Relaxed structures from a DFT study of CH3 adsorbed on Ir(111) precovered with 7.8 CH per nm²

They can include metastable forms and reference structures, such as a clean host or a free molecule. Learned potentials proposed many of the starting structures, and made any amorphous part.

A slab (C9H11Ir96), relaxed in rev-vdW-DF2 with the first 64 atoms held:
116
Lattice="10.9144 0 0 -5.4572 9.4522 0 0 0 27.5" pbc="T T F"
Ir 1.364 0.788 6
Ir 4.093 0.788 6
Ir 6.822 0.788 6
Ir 9.55 0.788 6
Ir 0 3.151 6
Ir 2.729 3.151 6
Ir 5.457 3.151 6
Ir 8.186 3.151 6
Ir -1.364 5.514 6
Ir 1.364 5.514 6
Ir 4.093 5.514 6
Ir 6.822 5.514 6
Ir -2.729 7.877 6
Ir 0 7.877 6
Ir 2.729 7.877 6
Ir 5.457 7.877 6
Ir 0 0 8.228
Ir 2.729 0 8.228
Ir 5.457 0 8.228
Ir 8.186 0 8.228
Ir -1.364 2.363 8.228
Ir 1.364 2.363 8.228
Ir 4.093 2.363 8.228
Ir 6.822 2.363 8.228
Ir -2.729 4.726 8.228
Ir 0 4.726 8.228
Ir 2.729 4.726 8.228
Ir 5.457 4.726 8.228
Ir -4.093 7.089 8.228
Ir -1.364 7.089 8.228
Ir 1.364 7.089 8.228
Ir 4.093 7.089 8.228
Ir 0 1.575 10.456
Ir 2.729 1.575 10.456
Ir 5.457 1.575 10.456
Ir 8.186 1.575 10.456
Ir -1.364 3.938 10.456
Ir 1.364 3.938 10.456
Ir 4.093 3.938 10.456
Ir 6.822 3.938 10.456
Ir -2.729 6.301 10.456
Ir 0 6.301 10.456
Ir 2.729 6.301 10.456
Ir 5.457 6.301 10.456
Ir -4.093 8.665 10.456
Ir -1.364 8.665 10.456
Ir 1.364 8.665 10.456
Ir 4.093 8.665 10.456
Ir 1.364 0.788 12.684
Ir 4.093 0.788 12.684
Ir 6.822 0.788 12.684
Ir 9.55 0.788 12.684
Ir 0 3.151 12.684
Ir 2.729 3.151 12.684
Ir 5.457 3.151 12.684
Ir 8.186 3.151 12.684
Ir -1.364 5.514 12.684
Ir 1.364 5.514 12.684
Ir 4.093 5.514 12.684
Ir 6.822 5.514 12.684
Ir -2.729 7.877 12.684
Ir 0 7.877 12.684
Ir 2.729 7.877 12.684
Ir 5.457 7.877 12.684
Ir 8.202 0.011 14.924
Ir 9.553 2.349 14.912
Ir 1.376 2.355 14.875
Ir 4.098 2.357 14.863
Ir 6.84 2.361 14.942
Ir -2.721 4.725 14.873
Ir -0.003 4.728 14.912
Ir 2.735 4.733 14.926
Ir 5.455 4.728 14.866
Ir -1.371 7.09 14.883
Ir 1.361 7.09 14.904
Ir 4.098 7.087 14.88
Ir 6.818 7.073 14.938
Ir -5.444 9.443 14.889
Ir -2.729 9.45 14.922
Ir 0.006 9.449 14.868
Ir 2.755 1.618 17.131
Ir 5.444 1.582 17.124
Ir -1.383 3.915 17.113
Ir 4.139 3.887 17.132
Ir -4.071 8.652 17.141
Ir 1.377 8.702 17.12
Ir 0.008 1.614 17.225
Ir 8.216 1.568 17.213
Ir 6.828 3.913 17.217
Ir 1.376 3.973 17.23
Ir -2.715 6.323 17.241
Ir 2.688 6.304 17.23
Ir 5.446 6.291 17.241
Ir -1.383 8.682 17.25
Ir 4.07 8.66 17.213
Ir 0.026 6.293 17.271
C 5.532 0.067 18.411
C -2.667 4.665 18.437
C -5.409 9.438 18.417
C 1.441 2.378 18.454
C 5.412 4.653 18.456
C -1.353 7.106 18.511
C 4.042 7.095 18.484
C 1.372 5.511 18.552
C 8.204 1.562 19.343
H 5.605 0.073 19.507
H 1.484 2.314 19.549
H -2.623 4.652 19.535
H -5.363 9.405 19.514
H 5.376 4.655 19.553
H 1.39 5.501 19.648
H -1.349 7.103 19.608
H 4.07 7.091 19.581
H 8.25 0.526 19.703
H 7.28 2.04 19.696
H 9.076 2.12 19.713

A slab (C9H11Ir96), relaxed in rev-vdW-DF2 with the first 64 atoms held:
116
Lattice="10.9144 0 0 -5.4572 9.4522 0 0 0 27.5" pbc="T T F"
Ir 1.364 0.788 6
Ir 4.093 0.788 6
Ir 6.822 0.788 6
Ir 9.55 0.788 6
Ir 0 3.151 6
Ir 2.729 3.151 6
Ir 5.457 3.151 6
Ir 8.186 3.151 6
Ir -1.364 5.514 6
Ir 1.364 5.514 6
Ir 4.093 5.514 6
Ir 6.822 5.514 6
Ir -2.729 7.877 6
Ir 0 7.877 6
Ir 2.729 7.877 6
Ir 5.457 7.877 6
Ir 0 0 8.228
Ir 2.729 0 8.228
Ir 5.457 0 8.228
Ir 8.186 0 8.228
Ir -1.364 2.363 8.228
Ir 1.364 2.363 8.228
Ir 4.093 2.363 8.228
Ir 6.822 2.363 8.228
Ir -2.729 4.726 8.228
Ir 0 4.726 8.228
Ir 2.729 4.726 8.228
Ir 5.457 4.726 8.228
Ir -4.093 7.089 8.228
Ir -1.364 7.089 8.228
Ir 1.364 7.089 8.228
Ir 4.093 7.089 8.228
Ir 0 1.575 10.456
Ir 2.729 1.575 10.456
Ir 5.457 1.575 10.456
Ir 8.186 1.575 10.456
Ir -1.364 3.938 10.456
Ir 1.364 3.938 10.456
Ir 4.093 3.938 10.456
Ir 6.822 3.938 10.456
Ir -2.729 6.301 10.456
Ir 0 6.301 10.456
Ir 2.729 6.301 10.456
Ir 5.457 6.301 10.456
Ir -4.093 8.665 10.456
Ir -1.364 8.665 10.456
Ir 1.364 8.665 10.456
Ir 4.093 8.665 10.456
Ir 1.364 0.788 12.684
Ir 4.093 0.788 12.684
Ir 6.822 0.788 12.684
Ir 9.55 0.788 12.684
Ir 0 3.151 12.684
Ir 2.729 3.151 12.684
Ir 5.457 3.151 12.684
Ir 8.186 3.151 12.684
Ir -1.364 5.514 12.684
Ir 1.364 5.514 12.684
Ir 4.093 5.514 12.684
Ir 6.822 5.514 12.684
Ir -2.729 7.877 12.684
Ir 0 7.877 12.684
Ir 2.729 7.877 12.684
Ir 5.457 7.877 12.684
Ir 0.007 0.002 14.921
Ir 2.72 0.003 14.868
Ir 8.191 0.002 14.9
Ir -1.358 2.366 14.917
Ir 1.37 2.366 14.894
Ir 4.079 2.352 14.914
Ir 6.813 2.365 14.87
Ir -2.717 4.73 14.894
Ir 0.002 4.72 14.882
Ir 2.732 4.716 14.897
Ir 5.447 4.725 14.899
Ir -4.074 7.083 14.882
Ir -1.37 7.085 14.937
Ir 1.382 7.08 14.913
Ir 4.106 7.083 14.876
Ir 0.011 9.449 14.9
Ir 5.487 1.605 17.142
Ir 4.123 3.917 17.136
Ir -1.353 3.992 17.108
Ir 5.506 6.324 17.148
Ir -4.025 8.627 17.113
Ir 1.326 8.633 17.143
Ir -0.032 1.547 17.237
Ir 2.765 1.546 17.244
Ir 8.201 1.568 17.238
Ir 6.836 3.955 17.153
Ir -2.809 6.241 17.223
Ir -0.002 6.339 17.238
Ir 2.777 6.33 17.229
Ir -1.319 8.659 17.231
Ir 4.101 8.698 17.222
Ir 1.368 3.936 17.304
C 6.788 2.411 18.443
C 9.537 0.787 18.543
C 1.347 2.282 18.494
C 2.862 4.727 18.451
C -0.125 4.761 18.475
C 4.202 7.113 18.454
C 0.059 7.914 18.519
C -2.739 9.359 18.464
C -2.865 6.217 19.353
H 6.733 2.448 19.539
H 2.935 4.719 19.547
H 9.538 0.776 19.639
H 1.358 2.258 19.591
H -0.17 4.739 19.572
H 4.244 7.058 19.551
H 0.087 7.937 19.616
H -2.806 9.335 19.56
H -2.852 5.181 19.716
H -3.778 6.711 19.711
H -1.985 6.754 19.729

A slab (C9H11Ir96), relaxed in rev-vdW-DF2 with the first 64 atoms held:
116
Lattice="10.9144 0 0 -5.4572 9.4522 0 0 0 27.5" pbc="T T F"
Ir 1.364 0.788 6
Ir 4.093 0.788 6
Ir 6.822 0.788 6
Ir 9.55 0.788 6
Ir 0 3.151 6
Ir 2.729 3.151 6
Ir 5.457 3.151 6
Ir 8.186 3.151 6
Ir -1.364 5.514 6
Ir 1.364 5.514 6
Ir 4.093 5.514 6
Ir 6.822 5.514 6
Ir -2.729 7.877 6
Ir 0 7.877 6
Ir 2.729 7.877 6
Ir 5.457 7.877 6
Ir 0 0 8.228
Ir 2.729 0 8.228
Ir 5.457 0 8.228
Ir 8.186 0 8.228
Ir -1.364 2.363 8.228
Ir 1.364 2.363 8.228
Ir 4.093 2.363 8.228
Ir 6.822 2.363 8.228
Ir -2.729 4.726 8.228
Ir 0 4.726 8.228
Ir 2.729 4.726 8.228
Ir 5.457 4.726 8.228
Ir -4.093 7.089 8.228
Ir -1.364 7.089 8.228
Ir 1.364 7.089 8.228
Ir 4.093 7.089 8.228
Ir 0 1.575 10.456
Ir 2.729 1.575 10.456
Ir 5.457 1.575 10.456
Ir 8.186 1.575 10.456
Ir -1.364 3.938 10.456
Ir 1.364 3.938 10.456
Ir 4.093 3.938 10.456
Ir 6.822 3.938 10.456
Ir -2.729 6.301 10.456
Ir 0 6.301 10.456
Ir 2.729 6.301 10.456
Ir 5.457 6.301 10.456
Ir -4.093 8.665 10.456
Ir -1.364 8.665 10.456
Ir 1.364 8.665 10.456
Ir 4.093 8.665 10.456
Ir 1.364 0.788 12.684
Ir 4.093 0.788 12.684
Ir 6.822 0.788 12.684
Ir 9.55 0.788 12.684
Ir 0 3.151 12.684
Ir 2.729 3.151 12.684
Ir 5.457 3.151 12.684
Ir 8.186 3.151 12.684
Ir -1.364 5.514 12.684
Ir 1.364 5.514 12.684
Ir 4.093 5.514 12.684
Ir 6.822 5.514 12.684
Ir -2.729 7.877 12.684
Ir 0 7.877 12.684
Ir 2.729 7.877 12.684
Ir 5.457 7.877 12.684
Ir 2.737 0.008 14.945
Ir 8.194 0.025 14.901
Ir 9.547 2.348 14.92
Ir 1.371 2.359 14.875
Ir 4.095 2.357 14.872
Ir 6.821 2.362 14.949
Ir -2.718 4.721 14.872
Ir -0.002 4.725 14.911
Ir 2.736 4.716 14.934
Ir 5.463 4.731 14.866
Ir -4.079 7.08 14.916
Ir -1.365 7.095 14.876
Ir 1.364 7.083 14.893
Ir 4.105 7.081 14.872
Ir -5.447 9.449 14.882
Ir 0.002 9.447 14.875
Ir -1.381 3.91 17.115
Ir 5.44 6.314 17.129
Ir -4.092 8.63 17.14
Ir 4.048 8.6 17.137
Ir 1.42 8.67 17.137
Ir -0.013 1.584 17.21
Ir 2.72 1.584 17.22
Ir 5.475 1.562 17.193
Ir 8.203 1.565 17.207
Ir 4.119 3.944 17.209
Ir 6.838 3.935 17.214
Ir 1.352 3.976 17.238
Ir -2.714 6.321 17.248
Ir 2.71 6.319 17.175
Ir -1.368 8.651 17.241
Ir 0.034 6.287 17.274
C -2.659 4.662 18.443
C 5.458 4.816 18.44
C 0.109 9.425 18.428
C 5.42 9.357 18.384
C 1.321 2.391 18.481
C 4.112 2.358 18.459
C 1.432 5.547 18.528
C -1.344 7.087 18.513
C 8.223 1.556 19.339
H -2.618 4.646 19.541
H 5.49 4.846 19.537
H 5.429 9.334 19.483
H 0.144 9.405 19.526
H 1.35 2.359 19.579
H 4.122 2.353 19.557
H 1.477 5.556 19.623
H -1.34 7.082 19.611
H 8.275 0.519 19.695
H 7.304 2.034 19.704
H 9.1 2.113 19.695

A slab (C9H11Ir96), relaxed in rev-vdW-DF2 with the first 64 atoms held:
116
Lattice="10.9144 0 0 -5.4572 9.4522 0 0 0 27.5" pbc="T T F"
Ir 1.364 0.788 6
Ir 4.093 0.788 6
Ir 6.822 0.788 6
Ir 9.55 0.788 6
Ir 0 3.151 6
Ir 2.729 3.151 6
Ir 5.457 3.151 6
Ir 8.186 3.151 6
Ir -1.364 5.514 6
Ir 1.364 5.514 6
Ir 4.093 5.514 6
Ir 6.822 5.514 6
Ir -2.729 7.877 6
Ir 0 7.877 6
Ir 2.729 7.877 6
Ir 5.457 7.877 6
Ir 0 0 8.228
Ir 2.729 0 8.228
Ir 5.457 0 8.228
Ir 8.186 0 8.228
Ir -1.364 2.363 8.228
Ir 1.364 2.363 8.228
Ir 4.093 2.363 8.228
Ir 6.822 2.363 8.228
Ir -2.729 4.726 8.228
Ir 0 4.726 8.228
Ir 2.729 4.726 8.228
Ir 5.457 4.726 8.228
Ir -4.093 7.089 8.228
Ir -1.364 7.089 8.228
Ir 1.364 7.089 8.228
Ir 4.093 7.089 8.228
Ir 0 1.575 10.456
Ir 2.729 1.575 10.456
Ir 5.457 1.575 10.456
Ir 8.186 1.575 10.456
Ir -1.364 3.938 10.456
Ir 1.364 3.938 10.456
Ir 4.093 3.938 10.456
Ir 6.822 3.938 10.456
Ir -2.729 6.301 10.456
Ir 0 6.301 10.456
Ir 2.729 6.301 10.456
Ir 5.457 6.301 10.456
Ir -4.093 8.665 10.456
Ir -1.364 8.665 10.456
Ir 1.364 8.665 10.456
Ir 4.093 8.665 10.456
Ir 1.364 0.788 12.684
Ir 4.093 0.788 12.684
Ir 6.822 0.788 12.684
Ir 9.55 0.788 12.684
Ir 0 3.151 12.684
Ir 2.729 3.151 12.684
Ir 5.457 3.151 12.684
Ir 8.186 3.151 12.684
Ir -1.364 5.514 12.684
Ir 1.364 5.514 12.684
Ir 4.093 5.514 12.684
Ir 6.822 5.514 12.684
Ir -2.729 7.877 12.684
Ir 0 7.877 12.684
Ir 2.729 7.877 12.684
Ir 5.457 7.877 12.684
Ir 5.452 0.012 14.875
Ir 8.191 0.009 14.927
Ir 9.554 2.347 14.92
Ir 1.378 2.356 14.881
Ir 4.096 2.379 14.906
Ir 6.836 2.357 14.933
Ir -2.72 4.719 14.881
Ir 0.004 4.715 14.907
Ir 2.731 4.723 14.883
Ir 5.459 4.733 14.871
Ir -4.074 7.079 14.894
Ir -1.349 7.084 14.883
Ir 1.363 7.095 14.901
Ir 4.093 7.077 14.914
Ir -5.442 9.444 14.882
Ir -2.73 9.444 14.92
Ir 2.756 1.573 17.133
Ir 5.462 1.566 17.121
Ir -1.342 3.918 17.121
Ir -0.004 6.291 17.133
Ir 5.502 6.291 17.126
Ir -4.1 8.627 17.14
Ir -0.015 1.561 17.227
Ir 8.206 1.61 17.207
Ir 4.109 3.929 17.245
Ir 6.832 3.902 17.221
Ir 1.347 3.961 17.229
Ir -2.721 6.331 17.246
Ir 2.707 6.334 17.212
Ir 4.086 8.627 17.221
Ir 1.403 8.674 17.233
Ir -1.369 8.699 17.258
C 1.413 2.325 18.425
C -2.653 4.669 18.428
C 5.487 4.784 18.445
C 5.5 0.093 18.467
C 2.71 4.772 18.476
C -1.291 7.074 18.455
C 2.733 7.868 18.529
C 5.487 9.38 18.453
C 8.217 1.649 19.339
H 1.483 2.285 19.52
H -2.617 4.657 19.526
H 5.5 4.862 19.541
H -1.22 7.026 19.55
H -5.373 9.383 19.55
H 5.515 0.117 19.565
H 2.734 4.764 19.573
H 2.734 7.855 19.626
H 8.367 0.636 19.729
H 7.253 2.042 19.689
H 9.031 2.297 19.69

A slab (C8H8Ir96), relaxed in rev-vdW-DF2 with the first 64 atoms held:
112
Lattice="10.9144 0 0 -5.4572 9.4522 0 0 0 27.5" pbc="T T F"
Ir 1.364 0.788 6
Ir 4.093 0.788 6
Ir 6.822 0.788 6
Ir 9.55 0.788 6
Ir 0 3.151 6
Ir 2.729 3.151 6
Ir 5.457 3.151 6
Ir 8.186 3.151 6
Ir -1.364 5.514 6
Ir 1.364 5.514 6
Ir 4.093 5.514 6
Ir 6.822 5.514 6
Ir -2.729 7.877 6
Ir 0 7.877 6
Ir 2.729 7.877 6
Ir 5.457 7.877 6
Ir 0 0 8.228
Ir 2.729 0 8.228
Ir 5.457 0 8.228
Ir 8.186 0 8.228
Ir -1.364 2.363 8.228
Ir 1.364 2.363 8.228
Ir 4.093 2.363 8.228
Ir 6.822 2.363 8.228
Ir -2.729 4.726 8.228
Ir 0 4.726 8.228
Ir 2.729 4.726 8.228
Ir 5.457 4.726 8.228
Ir -4.093 7.089 8.228
Ir -1.364 7.089 8.228
Ir 1.364 7.089 8.228
Ir 4.093 7.089 8.228
Ir 0 1.575 10.456
Ir 2.729 1.575 10.456
Ir 5.457 1.575 10.456
Ir 8.186 1.575 10.456
Ir -1.364 3.938 10.456
Ir 1.364 3.938 10.456
Ir 4.093 3.938 10.456
Ir 6.822 3.938 10.456
Ir -2.729 6.301 10.456
Ir 0 6.301 10.456
Ir 2.729 6.301 10.456
Ir 5.457 6.301 10.456
Ir -4.093 8.665 10.456
Ir -1.364 8.665 10.456
Ir 1.364 8.665 10.456
Ir 4.093 8.665 10.456
Ir 1.364 0.788 12.684
Ir 4.093 0.788 12.684
Ir 6.822 0.788 12.684
Ir 9.55 0.788 12.684
Ir 0 3.151 12.684
Ir 2.729 3.151 12.684
Ir 5.457 3.151 12.684
Ir 8.186 3.151 12.684
Ir -1.364 5.514 12.684
Ir 1.364 5.514 12.684
Ir 4.093 5.514 12.684
Ir 6.822 5.514 12.684
Ir -2.729 7.877 12.684
Ir 0 7.877 12.684
Ir 2.729 7.877 12.684
Ir 5.457 7.877 12.684
Ir 8.201 0.002 14.9
Ir -1.354 2.354 14.889
Ir 1.378 2.354 14.878
Ir 4.093 2.356 14.866
Ir 6.829 2.367 14.922
Ir -2.721 4.729 14.877
Ir -0.005 4.729 14.915
Ir 2.735 4.733 14.928
Ir 5.453 4.731 14.868
Ir -1.371 7.09 14.884
Ir 1.359 7.09 14.906
Ir 4.1 7.086 14.882
Ir 6.818 7.072 14.941
Ir -5.438 9.44 14.893
Ir -2.728 9.449 14.923
Ir 0.003 9.447 14.872
Ir 2.753 1.618 17.136
Ir 5.45 1.589 17.134
Ir 8.223 1.567 17.059
Ir -1.387 3.899 17.136
Ir 4.139 3.89 17.134
Ir -4.074 8.655 17.143
Ir 1.389 8.715 17.142
Ir 6.832 3.899 17.241
Ir 1.375 3.975 17.233
Ir -2.713 6.319 17.246
Ir 2.687 6.309 17.232
Ir 5.447 6.292 17.249
Ir 4.066 8.673 17.239
Ir -0.001 1.617 17.252
Ir 0.026 6.295 17.263
Ir -1.377 8.684 17.255
C 5.539 0.076 18.424
C -5.401 9.435 18.436
C 1.449 2.384 18.462
C -2.665 4.663 18.455
C 5.407 4.654 18.463
C -1.349 7.106 18.511
C 4.041 7.09 18.49
C 1.37 5.515 18.552
H 5.594 0.079 19.521
H -5.339 9.393 19.531
H 1.496 2.327 19.557
H -2.619 4.671 19.552
H 5.363 4.658 19.559
H 1.384 5.508 19.648
H -1.336 7.096 19.608
H 4.065 7.08 19.587
